Relaxed structures: C2/c Nb2O5(111) on R-3c TeO3(01-12)

1 cell of Nb2O5(111) on 2 of TeO3(01-12), with [01-1] along [20-2-1]; the film is strained by +4.2% and −3.5% in the plane and −0.8% along its normal. The learned potential PET-MAD placed the film on the substrate, for up to three pairs of terminations. DFT then relaxed up to 6 Å on each side of the interface, with the rest of the substrate held and the rest of the film rigid, and the same atoms of each slab alone.

The interface (24 Nb, 132 O and 24 Te atoms), relaxed in r2SCAN+rVV10:
180
Lattice="4.883 5.1811 0 -4.883 5.1811 0 0 0 56" pbc="T T F"
O -3.075 4.127 7.307
O 1.808 4.127 7.307
O -1.415 2.418 8.478
O -1.415 7.599 8.478
O -0.747 5.045 8.581
O 4.136 5.045 8.581
Te -2.429 4.055 8.982
Te 2.454 4.055 8.982
Te -0.014 1.45 9.331
Te -0.014 6.631 9.331
O -3.235 5.754 9.616
O 1.648 5.754 9.616
O 0.911 3.06 9.711
O 0.911 8.241 9.711
O -1.748 3.898 10.848
O 3.135 3.898 10.848
O -0.797 1.294 11.015
O -0.797 6.475 11.015
O 1.568 2.102 12.19
O -4.027 4.711 12.174
O 0.856 4.711 12.174
O 1.568 7.283 12.19
Te -2.439 3.747 12.684
Te 2.444 3.747 12.684
Te 0.004 1.151 12.763
Te 0.004 6.332 12.763
O -0.878 2.777 13.239
O -1.564 5.368 13.239
O 3.319 5.367 13.239
O -0.878 7.958 13.239
O 0.686 1.013 14.514
O -3.128 3.604 14.514
O 1.755 3.604 14.514
O 0.686 6.194 14.514
O -1.564 1.84 15.789
O -0.878 4.431 15.789
O 4.005 4.431 15.789
O -1.564 7.022 15.789
Te 0 0.869 16.288
Te -2.442 3.459 16.288
Te 2.442 3.459 16.288
Te 0 6.05 16.288
O 0.877 2.487 16.787
O -3.319 5.078 16.787
O 1.564 5.078 16.787
O 0.877 7.668 16.787
O -1.755 3.314 18.062
O -0.687 5.905 18.062
O 4.197 5.905 18.062
O -1.755 8.495 18.062
O 0.877 4.141 19.337
O -3.319 6.732 19.337
O 1.564 6.732 19.337
O 0.877 9.323 19.337
Te 0 0.579 19.836
Te -2.442 3.17 19.836
Te 2.442 3.17 19.836
Te 0 5.76 19.836
O -0.878 2.198 20.335
O -1.564 4.788 20.335
O 3.319 4.788 20.335
O -0.878 7.379 20.335
O 1.755 3.025 21.61
O -4.197 5.615 21.61
O 0.686 5.615 21.61
O 1.755 8.206 21.61
O -0.878 3.852 22.885
O -1.564 6.443 22.885
O 3.319 6.442 22.885
O -0.878 9.033 22.885
Te 0.002 0.288 23.409
Te -2.44 2.877 23.389
Te 2.44 2.887 23.381
Te -0.004 5.473 23.383
O 0.874 1.924 23.88
O -3.304 4.501 23.891
O 1.567 4.516 23.884
O 0.867 7.097 23.895
O -1.725 7.958 25.147
O -1.725 2.721 25.174
O -0.749 5.328 25.156
O 4.225 5.33 25.205
O 0.853 3.558 26.343
O 1.565 6.085 26.348
O -3.29 6.167 26.355
O 0.892 8.695 26.407
Te 2.433 2.621 26.905
Te -0.027 5.149 26.905
Te 2.416 7.654 26.916
Te -4.784 5.147 26.993
O -0.908 6.786 27.432
O -0.879 1.55 27.535
O -1.589 4.099 27.515
O 3.383 4.189 27.503
O 1.718 2.55 28.625
O -4.011 5.131 28.749
O 0.549 5.097 28.651
O 1.753 7.617 28.735
Nb -2.375 3.96 29.834
O -1.703 5.725 29.929
Nb 0.761 1.859 30.127
O -0.709 3.038 30.119
Nb 0.115 6.385 30.159
O -0.537 8.119 30.174
O 2.041 5.39 30.475
O -0.227 0.436 30.986
Nb 3.276 4.331 31.229
O 1.864 2.637 31.328
O -3.037 3.818 31.456
O -0.029 6.045 31.961
O -0.273 8.407 32.872
O 2.594 4.799 32.979
O 0.32 0.627 33.498
Nb -3.568 4.154 33.644
O -2.178 2.566 33.687
O -1.989 5.349 33.679
Nb -0.732 6.686 33.747
O 0.482 3.359 34.123
Nb -0.659 1.921 34.513
Nb 1.957 4.453 34.67
O 0.665 6.016 34.726
O -1.895 7.871 34.933
O 0.79 9.059 35.359
O 3.478 5.42 35.509
O 0.87 1.306 36.074
O -1.329 2.846 36.224
O 1.357 4.035 36.649
O -1.177 5.849 36.958
Nb -2.464 7.302 36.976
Nb -0.008 10.037 37.045
O -1.022 8.556 37.396
O 1.434 6.738 37.466
Nb 0.425 5.256 37.816
Nb -2.003 2.809 37.889
O -3.294 4.259 37.906
O 3.938 6.077 38.214
O 1.739 2.084 38.64
O -0.456 3.626 38.79
O 1.819 4.694 39.355
O -0.38 6.233 39.505
O 2.307 7.422 39.929
O -0.227 9.237 40.239
Nb 0.941 3.062 40.326
Nb 3.369 5.508 40.257
O -0.072 1.581 40.677
O -2.499 4.944 40.747
Nb 1.374 8.644 41.097
Nb -1.053 6.196 41.169
O -2.345 7.647 41.186
O 0.004 4.283 41.495
O 2.689 5.471 41.92
O 0.493 7.013 42.071
O -2.115 2.9 42.636
O 0.57 9.62 42.785
O -1.627 5.629 43.21
O 0.704 2.247 43.568
Nb -0.551 3.691 43.567
Nb 1.898 6.448 43.625
O 0.848 4.976 43.962
O -1.612 8.298 44.124
Nb -2.564 6.76 44.399
Nb -0.095 9.531 44.426
O 3.477 5.824 44.504
O 0.946 7.69 44.736
O -1.265 3.693 45.238
O -3.516 5.204 45.376
O -1.232 6.271 45.955
O 1.316 2.568 46.167
O -0.763 8.987 46.525
O 1.655 5.715 46.708
Nb 0.29 7.155 46.92
Nb -1.963 4.587 46.989
O 1.712 8.437 47.335
Nb 3.035 4.89 47.579
Nb 0.889 2.312 47.848
O -0.557 3.81 47.888
O -2.91 5.944 48.079
O -0.728 1.057 48.198
O -0.239 6.831 48.517
O 2.118 3.65 48.67

The strained slab of C2/c Nb2O5(111) alone (24 Nb and 60 O atoms), relaxed in r2SCAN+rVV10:
84
Lattice="4.883 5.1811 0 -4.883 5.1811 0 0 0 33.6" pbc="T T F"
O -0.747 4.679 7.214
O -3.268 6.659 7.368
O 2.116 7.264 7.704
O -0.597 7.553 7.807
O 1.919 4.482 8.009
Nb 0.49 6.009 8.028
Nb -1.651 3.438 8.308
O 4.545 5.069 8.539
Nb 3.343 3.728 8.89
Nb 1.076 1.165 8.961
O -0.273 2.616 9.193
O -2.745 4.515 9.372
O 0.061 5.752 9.714
O -2.269 7.225 9.927
O 0.008 8.305 10.499
O 2.636 4.633 10.639
O 0.422 0.629 11.143
O -2.106 2.477 11.364
Nb -3.399 3.953 11.444
Nb -0.949 6.742 11.469
O -1.904 5.207 11.764
O 0.533 3.348 11.919
Nb -0.51 1.872 12.241
Nb 1.928 4.645 12.31
O 0.672 6.088 12.318
O -1.88 7.877 12.661
O 0.804 9.065 13.086
O 3.492 5.426 13.237
O 0.884 1.313 13.802
O -1.314 2.852 13.951
O 1.372 4.041 14.376
O -1.162 5.856 14.685
Nb -2.449 7.308 14.704
Nb 0.006 10.043 14.773
O -1.007 8.562 15.124
O 1.449 6.744 15.194
Nb 0.439 5.263 15.543
Nb -1.988 2.815 15.616
O -3.28 4.266 15.633
O 3.953 6.083 15.942
O 1.754 2.09 16.367
O -0.441 3.632 16.518
O 1.834 4.7 17.083
O -0.365 6.24 17.232
O 2.322 7.429 17.657
Nb 3.384 5.514 17.984
O -0.213 9.243 17.966
Nb 0.956 3.068 18.054
O -0.058 1.587 18.405
O -2.485 4.95 18.475
Nb 1.389 8.65 18.824
Nb -1.038 6.202 18.897
O -2.33 7.653 18.914
O 0.019 4.289 19.223
O 2.703 5.477 19.648
O 0.508 7.019 19.799
O -2.1 2.906 20.363
O 0.585 9.627 20.513
O -1.612 5.635 20.938
O 0.719 2.254 21.296
Nb -0.536 3.697 21.294
Nb 1.913 6.455 21.353
O 0.862 4.983 21.69
O -1.597 8.305 21.852
Nb -2.55 6.767 22.127
O 3.492 5.83 22.232
Nb -0.08 9.538 22.154
O 0.961 7.696 22.464
O -1.25 3.699 22.966
O -3.501 5.21 23.104
O -1.217 6.277 23.683
O 1.331 2.574 23.895
O -0.749 8.993 24.253
O 1.669 5.722 24.436
Nb 0.305 7.162 24.648
Nb -1.948 4.593 24.716
O 1.727 8.443 25.063
Nb 3.05 4.896 25.307
Nb 0.903 2.318 25.575
O -0.543 3.816 25.616
O -2.895 5.951 25.807
O -0.713 1.063 25.926
O -0.225 6.837 26.245
O 2.133 3.656 26.398
